Relaxed structures from a DFT study of Rh(CO)3 adsorbed on Rh(111) precovered with 4.0 CO per nm²

They can include metastable forms and reference structures, such as a clean host or a free molecule. Learned potentials proposed many of the starting structures, and made any amorphous part.

A slab (C7O7Rh65), relaxed in rev-vdW-DF2 with the first 32 atoms held:
79
Lattice="10.7803 0 0 -5.3901 9.336 0 0 0 25" pbc="T T F"
Rh 0 1.556 6
Rh 2.695 1.556 6
Rh 5.39 1.556 6
Rh 8.085 1.556 6
Rh -1.347 3.89 6
Rh 1.347 3.89 6
Rh 4.043 3.89 6
Rh 6.738 3.89 6
Rh -2.695 6.224 6
Rh 0 6.224 6
Rh 2.695 6.224 6
Rh 5.39 6.224 6
Rh -4.043 8.558 6
Rh -1.348 8.558 6
Rh 1.348 8.558 6
Rh 4.043 8.558 6
Rh 1.347 0.778 8.2
Rh 4.043 0.778 8.2
Rh 6.738 0.778 8.2
Rh 9.433 0.778 8.2
Rh 0 3.112 8.2
Rh 2.695 3.112 8.2
Rh 5.39 3.112 8.2
Rh 8.085 3.112 8.2
Rh -1.347 5.446 8.2
Rh 1.347 5.446 8.2
Rh 4.043 5.446 8.2
Rh 6.738 5.446 8.2
Rh -2.695 7.78 8.2
Rh 0 7.78 8.2
Rh 2.695 7.78 8.2
Rh 5.39 7.78 8.2
Rh 2.691 0.002 10.357
Rh 5.387 0.007 10.364
Rh 8.081 0.006 10.379
Rh -1.347 2.349 10.37
Rh 1.335 2.334 10.358
Rh 6.732 2.335 10.364
Rh 4.02 2.353 10.369
Rh -0.019 4.664 10.364
Rh 2.693 4.672 10.386
Rh 5.39 4.671 10.364
Rh 8.078 4.665 10.363
Rh -1.342 7.005 10.375
Rh 1.338 6.992 10.374
Rh 4.028 7.018 10.374
Rh 6.732 7.007 10.365
Rh 5.38 9.335 10.368
Rh 1.35 3.92 12.532
Rh 6.722 3.897 12.509
Rh 2.684 6.247 12.53
Rh -1.373 8.6 12.52
Rh -0.033 1.549 12.589
Rh 2.697 1.546 12.617
Rh 5.363 1.57 12.598
Rh 8.064 1.583 12.591
Rh -2.695 6.234 12.588
Rh 5.366 6.229 12.588
Rh -4.043 8.567 12.588
Rh 1.326 8.574 12.598
Rh -1.415 3.906 12.668
Rh 4.059 3.918 12.689
Rh -0.015 6.285 12.68
Rh 4.028 8.571 12.698
C 1.336 2.325 13.884
C 6.653 0.776 13.996
C -4.01 6.985 13.953
C 4.261 3.968 14.523
C 4.036 8.62 14.541
C -1.609 3.95 14.612
C -0.181 6.502 14.668
Rh 0.299 4.596 14.761
O 1.188 2.575 15.084
O -4.028 6.982 15.141
O 6.671 0.812 15.178
O 8.464 3.773 15.537
O -0.447 7.312 15.479
O 4.376 3.997 15.669
O 4.047 8.645 15.692

A slab (C7O7Rh65), relaxed in rev-vdW-DF2 with the first 32 atoms held:
79
Lattice="10.7803 0 0 -5.3901 9.336 0 0 0 25" pbc="T T F"
Rh 0 1.556 6
Rh 2.695 1.556 6
Rh 5.39 1.556 6
Rh 8.085 1.556 6
Rh -1.347 3.89 6
Rh 1.347 3.89 6
Rh 4.043 3.89 6
Rh 6.738 3.89 6
Rh -2.695 6.224 6
Rh 0 6.224 6
Rh 2.695 6.224 6
Rh 5.39 6.224 6
Rh -4.043 8.558 6
Rh -1.348 8.558 6
Rh 1.348 8.558 6
Rh 4.043 8.558 6
Rh 1.347 0.778 8.2
Rh 4.043 0.778 8.2
Rh 6.738 0.778 8.2
Rh 9.433 0.778 8.2
Rh 0 3.112 8.2
Rh 2.695 3.112 8.2
Rh 5.39 3.112 8.2
Rh 8.085 3.112 8.2
Rh -1.347 5.446 8.2
Rh 1.347 5.446 8.2
Rh 4.043 5.446 8.2
Rh 6.738 5.446 8.2
Rh -2.695 7.78 8.2
Rh 0 7.78 8.2
Rh 2.695 7.78 8.2
Rh 5.39 7.78 8.2
Rh 2.695 0.007 10.357
Rh 5.39 0.008 10.355
Rh -1.346 2.33 10.367
Rh 1.346 2.327 10.365
Rh 4.037 2.323 10.364
Rh 6.736 2.335 10.364
Rh -0.004 4.673 10.371
Rh 2.69 4.673 10.359
Rh 5.38 4.675 10.368
Rh 8.075 4.679 10.371
Rh -4.044 7.015 10.381
Rh -1.353 6.995 10.353
Rh 1.348 7.003 10.377
Rh 4.033 6.998 10.37
Rh 2.691 9.335 10.373
Rh 5.391 9.331 10.371
Rh -0.006 1.527 12.52
Rh 2.658 1.592 12.545
Rh -2.705 6.264 12.515
Rh 5.363 1.55 12.578
Rh 8.102 1.59 12.585
Rh 1.351 3.882 12.595
Rh 4.011 3.875 12.583
Rh -0.042 6.204 12.59
Rh 2.681 6.238 12.587
Rh 5.389 6.22 12.596
Rh -1.355 8.529 12.56
Rh 4.019 8.576 12.597
Rh -1.364 3.883 12.671
Rh 6.729 3.883 12.679
Rh -4.075 8.548 12.688
Rh 1.337 8.564 12.693
C 5.342 0.008 13.948
C 0.021 4.669 14.011
C 5.351 4.665 14.009
C 2.694 7.742 14.048
C 8.071 3.093 14.085
Rh 2.877 0.175 14.745
C -4.207 8.476 14.672
O 5.104 0.164 15.142
O 0.114 4.734 15.189
O 5.229 4.708 15.185
O 2.777 7.692 15.224
O 8.073 2.97 15.258
O 5.898 7.991 15.503
C 2.201 1.395 16.015
O 1.745 2.191 16.703

A slab (C7O7Rh65), relaxed in rev-vdW-DF2 with the first 32 atoms held:
79
Lattice="10.7803 0 0 -5.3901 9.336 0 0 0 25" pbc="T T F"
Rh 0 1.556 6
Rh 2.695 1.556 6
Rh 5.39 1.556 6
Rh 8.085 1.556 6
Rh -1.347 3.89 6
Rh 1.347 3.89 6
Rh 4.043 3.89 6
Rh 6.738 3.89 6
Rh -2.695 6.224 6
Rh 0 6.224 6
Rh 2.695 6.224 6
Rh 5.39 6.224 6
Rh -4.043 8.558 6
Rh -1.348 8.558 6
Rh 1.348 8.558 6
Rh 4.043 8.558 6
Rh 1.347 0.778 8.2
Rh 4.043 0.778 8.2
Rh 6.738 0.778 8.2
Rh 9.433 0.778 8.2
Rh 0 3.112 8.2
Rh 2.695 3.112 8.2
Rh 5.39 3.112 8.2
Rh 8.085 3.112 8.2
Rh -1.347 5.446 8.2
Rh 1.347 5.446 8.2
Rh 4.043 5.446 8.2
Rh 6.738 5.446 8.2
Rh -2.695 7.78 8.2
Rh 0 7.78 8.2
Rh 2.695 7.78 8.2
Rh 5.39 7.78 8.2
Rh 10.777 0 10.344
Rh 5.384 0.015 10.37
Rh 8.081 0.004 10.366
Rh -1.352 2.346 10.376
Rh 1.341 2.335 10.358
Rh 4.027 2.337 10.369
Rh 6.719 2.331 10.372
Rh -0.023 4.665 10.361
Rh 2.689 4.673 10.371
Rh 5.392 4.672 10.366
Rh 8.079 4.661 10.369
Rh -4.042 7.006 10.368
Rh -1.345 7.009 10.385
Rh 1.328 7.007 10.371
Rh 4.031 7.008 10.365
Rh -2.697 9.332 10.361
Rh 1.339 3.915 12.528
Rh 6.739 3.873 12.516
Rh -1.356 8.598 12.524
Rh -0.004 1.552 12.585
Rh 2.685 1.552 12.621
Rh 8.072 1.596 12.588
Rh 4.061 3.928 12.587
Rh -2.72 6.242 12.595
Rh 2.687 6.226 12.595
Rh -4.071 8.568 12.585
Rh 1.325 8.569 12.581
Rh 4.033 8.602 12.591
Rh 5.351 1.589 12.686
Rh -1.407 3.917 12.691
Rh 5.368 6.239 12.672
Rh -0.02 6.287 12.675
C 1.352 2.338 13.898
C 8.097 0.015 13.955
C 4 5.464 14.037
C -4.031 7.023 14.012
C 5.133 1.718 14.519
C -1.581 3.961 14.635
C -0.155 6.524 14.662
Rh 0.327 4.62 14.773
O 8.058 0.028 15.141
O 1.21 2.594 15.096
O 3.875 5.399 15.213
O -3.938 7.093 15.191
O -0.4 7.351 15.463
O 8.507 3.769 15.566
O 5.017 1.8 15.66

A slab (C7O7Rh65), relaxed in rev-vdW-DF2 with the first 32 atoms held:
79
Lattice="10.7803 0 0 -5.3901 9.336 0 0 0 25" pbc="T T F"
Rh 0 1.556 6
Rh 2.695 1.556 6
Rh 5.39 1.556 6
Rh 8.085 1.556 6
Rh -1.347 3.89 6
Rh 1.347 3.89 6
Rh 4.043 3.89 6
Rh 6.738 3.89 6
Rh -2.695 6.224 6
Rh 0 6.224 6
Rh 2.695 6.224 6
Rh 5.39 6.224 6
Rh -4.043 8.558 6
Rh -1.348 8.558 6
Rh 1.348 8.558 6
Rh 4.043 8.558 6
Rh 1.347 0.778 8.2
Rh 4.043 0.778 8.2
Rh 6.738 0.778 8.2
Rh 9.433 0.778 8.2
Rh 0 3.112 8.2
Rh 2.695 3.112 8.2
Rh 5.39 3.112 8.2
Rh 8.085 3.112 8.2
Rh -1.347 5.446 8.2
Rh 1.347 5.446 8.2
Rh 4.043 5.446 8.2
Rh 6.738 5.446 8.2
Rh -2.695 7.78 8.2
Rh 0 7.78 8.2
Rh 2.695 7.78 8.2
Rh 5.39 7.78 8.2
Rh 10.778 0 10.342
Rh 6.733 2.337 10.345
Rh 5.38 0.005 10.362
Rh 8.081 0.002 10.369
Rh -1.346 2.345 10.376
Rh 1.334 2.337 10.353
Rh 4.032 2.332 10.365
Rh -0.02 4.663 10.366
Rh 2.686 4.673 10.373
Rh 5.392 4.673 10.366
Rh 8.085 4.665 10.37
Rh -4.039 7.008 10.368
Rh -1.345 7.001 10.383
Rh 1.325 7.002 10.372
Rh 4.03 7.007 10.367
Rh -2.697 9.332 10.373
Rh 1.346 3.904 12.533
Rh 6.727 3.853 12.518
Rh 0.003 1.553 12.585
Rh 5.36 1.605 12.589
Rh 8.059 1.596 12.583
Rh 4.07 3.931 12.587
Rh -2.716 6.245 12.591
Rh 2.687 6.224 12.598
Rh -4.09 8.555 12.584
Rh -1.343 8.598 12.59
Rh 1.341 8.565 12.588
Rh 4.033 8.607 12.591
Rh 2.689 1.565 12.674
Rh -1.411 3.913 12.686
Rh 5.373 6.233 12.674
Rh -0.016 6.288 12.681
C 1.329 2.329 13.938
C 8.079 0.029 13.96
C 4.073 0.848 14.047
C 4.013 5.458 14.037
C -4.031 7.019 14.015
C -1.613 3.972 14.627
C -0.102 6.512 14.678
Rh 0.307 4.593 14.768
O 8.065 0.038 15.146
O 1.158 2.585 15.128
O 4.147 0.8 15.223
O 3.886 5.394 15.213
O -3.929 7.086 15.192
O -0.27 7.317 15.517
O 8.465 3.802 15.555
